Relaxed structures: I41md NbAs(001) on Cmc21 Bi2GeO5(100)

5 cells of NbAs(001) on 2 of Bi2GeO5(100), with [120] along [01-1]; the film is strained by +0.4% and −1.9% in the plane and +0.9% along its normal. The learned potential PET-MAD placed the film on the substrate, for up to three pairs of terminations. DFT then relaxed up to 6 Å on each side of the interface, with the rest of the substrate held and the rest of the film rigid, and the same atoms of each slab alone.

The interface (20 As, 24 Bi, 12 Ge, 20 Nb and 60 O atoms), relaxed in r2SCAN+rVV10:
136
Lattice="5.356 5.4836 0 -5.356 5.4836 0 0 0 48" pbc="T T F"
O -3.546 4.865 6.778
O 1.809 4.865 6.778
O -0.868 6.119 6.781
O 4.488 6.119 6.781
Bi -0.03 4.469 7.667
Bi -2.708 6.511 7.672
Bi 2.648 6.511 7.672
Bi -0.03 9.953 7.667
O -1.944 5.014 9.157
O 3.412 5.013 9.157
O -4.623 5.96 9.159
O 0.733 5.96 9.159
O -1.409 2.351 9.991
O 1.27 3.139 9.989
O -1.409 7.835 9.991
O 1.269 8.623 9.989
Ge 0.226 1.696 10.278
Ge -2.452 3.795 10.277
Ge 2.904 3.795 10.277
Ge 0.226 7.179 10.278
O 0.362 1.156 11.925
O -2.316 4.335 11.924
O 3.04 4.335 11.924
O 0.362 6.64 11.925
Bi 0.017 4.258 12.923
Bi -2.661 6.71 12.923
Bi 2.695 6.71 12.923
Bi 0.017 9.741 12.923
O 1.461 2.69 14.223
O -1.217 2.794 14.223
O -3.895 5.431 14.194
O 1.461 5.431 14.194
O -1.217 5.536 14.194
O 4.139 5.536 14.194
O 1.461 8.173 14.223
O -1.217 8.278 14.223
Bi 0.017 1.516 15.493
Bi -2.661 3.968 15.493
Bi 2.695 3.968 15.493
Bi 0.017 6.999 15.493
O 0.452 3.678 16.606
O -2.226 7.29 16.606
O 3.13 7.29 16.606
O 0.452 9.161 16.606
Ge 0.166 4.457 18.126
O -1.546 4.992 18.126
O 3.81 4.992 18.126
O -4.224 5.975 18.126
O 1.132 5.975 18.126
Ge -2.512 6.511 18.126
Ge 2.844 6.511 18.126
Ge 0.166 9.94 18.126
O 0.452 3.678 19.646
O -2.226 7.29 19.646
O 3.13 7.29 19.646
O 0.452 9.161 19.646
Bi 0.017 1.516 20.759
Bi -2.661 3.968 20.759
Bi 2.695 3.968 20.759
Bi 0.017 6.999 20.759
O 1.461 2.69 22.029
O -1.217 2.794 22.029
O 1.461 8.173 22.029
O -1.217 8.278 22.029
O -3.895 5.431 22.058
O 1.461 5.431 22.058
O -1.217 5.536 22.058
O 4.139 5.536 22.058
Bi 0.017 4.258 23.328
Bi -2.661 6.71 23.328
Bi 2.695 6.71 23.328
Bi 0.017 9.741 23.328
O 3.136 4.569 24.388
O 0.46 6.435 24.39
O 0.547 0.9 24.524
O -2.199 4.597 24.633
O -1.51 2.165 25.868
O 1.144 3.326 25.885
Ge 2.86 3.833 25.933
Ge 0.108 7.164 25.909
O -1.602 7.744 25.854
Ge 0.225 1.797 25.966
Ge -2.516 3.613 26.01
O 1.108 8.633 26.044
O 3.323 4.655 27.366
O 0.048 6.25 27.378
O 0.608 1.108 27.531
O -2.329 4.192 27.658
Bi -1.984 6.271 28.158
Bi -0.149 10.221 28.588
Bi 2.432 7.561 29.126
Bi 1.037 3.143 29.238
O -3.667 5.181 30.032
O 4.17 6.035 29.985
O 1.712 5.17 30.121
O -1.17 6.147 30.095
Nb -0.81 2.214 31.449
Nb 3.352 4.678 31.428
Nb 0.256 5.69 31.43
Nb -2.933 6.644 31.387
Nb 1.417 9.081 31.41
As -0.799 7.972 32.37
As 1.296 3.356 32.471
As -1.798 4.465 32.495
As -5.107 5.648 32.527
As 2.351 6.818 32.532
Nb -2.406 8.41 34.437
Nb -0.265 4.008 34.476
Nb -3.479 5.108 34.454
Nb 4.011 6.215 34.469
Nb 0.77 7.328 34.451
As 0.812 1.818 35.447
As -2.421 2.919 35.447
As 1.868 5.115 35.439
As -1.352 6.218 35.433
As -0.274 9.508 35.447
Nb 1.333 3.472 37.401
Nb -1.881 4.569 37.401
Nb -5.095 5.665 37.401
Nb 2.404 6.762 37.401
Nb -0.81 7.859 37.401
As -0.81 2.374 38.393
As 3.475 4.567 38.393
As 0.261 5.664 38.393
As -2.952 6.761 38.393
As 1.332 8.954 38.393
Nb 0.798 1.822 40.401
Nb -2.416 2.919 40.401
Nb 1.869 5.112 40.401
Nb -1.345 6.209 40.401
Nb -0.273 9.499 40.401
As -0.275 4.015 41.341
As -3.489 5.112 41.341
As 4.01 6.209 41.341
As 0.796 7.305 41.341
As -2.417 8.402 41.341

The strained slab of I41md NbAs(001) alone (20 As and 20 Nb atoms), relaxed in r2SCAN+rVV10:
40
Lattice="5.356 5.4836 0 -5.356 5.4836 0 0 0 23.04" pbc="T T F"
Nb -0.914 2.356 6.623
Nb 3.41 4.624 6.636
Nb -2.986 6.715 6.647
Nb 1.325 8.975 6.621
Nb 0.201 5.675 6.658
As 1.268 3.45 7.43
As -0.853 7.894 7.443
As -1.919 4.56 7.517
As -5.147 5.669 7.491
As 2.331 6.77 7.519
Nb -2.472 8.411 9.447
Nb -0.32 4.018 9.478
Nb -3.543 5.118 9.486
Nb 3.957 6.219 9.485
Nb 0.735 7.32 9.482
As 0.751 1.83 10.46
As -2.47 2.927 10.467
As 1.814 5.118 10.459
As -1.401 6.219 10.459
As -0.337 9.508 10.461
Nb 1.278 3.475 12.412
Nb -1.935 4.572 12.412
Nb -5.149 5.669 12.412
Nb 2.35 6.766 12.412
Nb -0.864 7.862 12.412
As -0.864 2.377 13.405
As 3.421 4.571 13.405
As 0.207 5.667 13.405
As -3.006 6.764 13.405
As 1.278 8.958 13.405
Nb 0.744 1.826 15.412
Nb -2.47 2.922 15.412
Nb 1.815 5.116 15.412
Nb -1.399 6.213 15.412
Nb -0.327 9.503 15.412
As -0.329 4.019 16.352
As -3.543 5.115 16.352
As 3.955 6.212 16.352
As 0.742 7.309 16.352
As -2.472 8.406 16.352
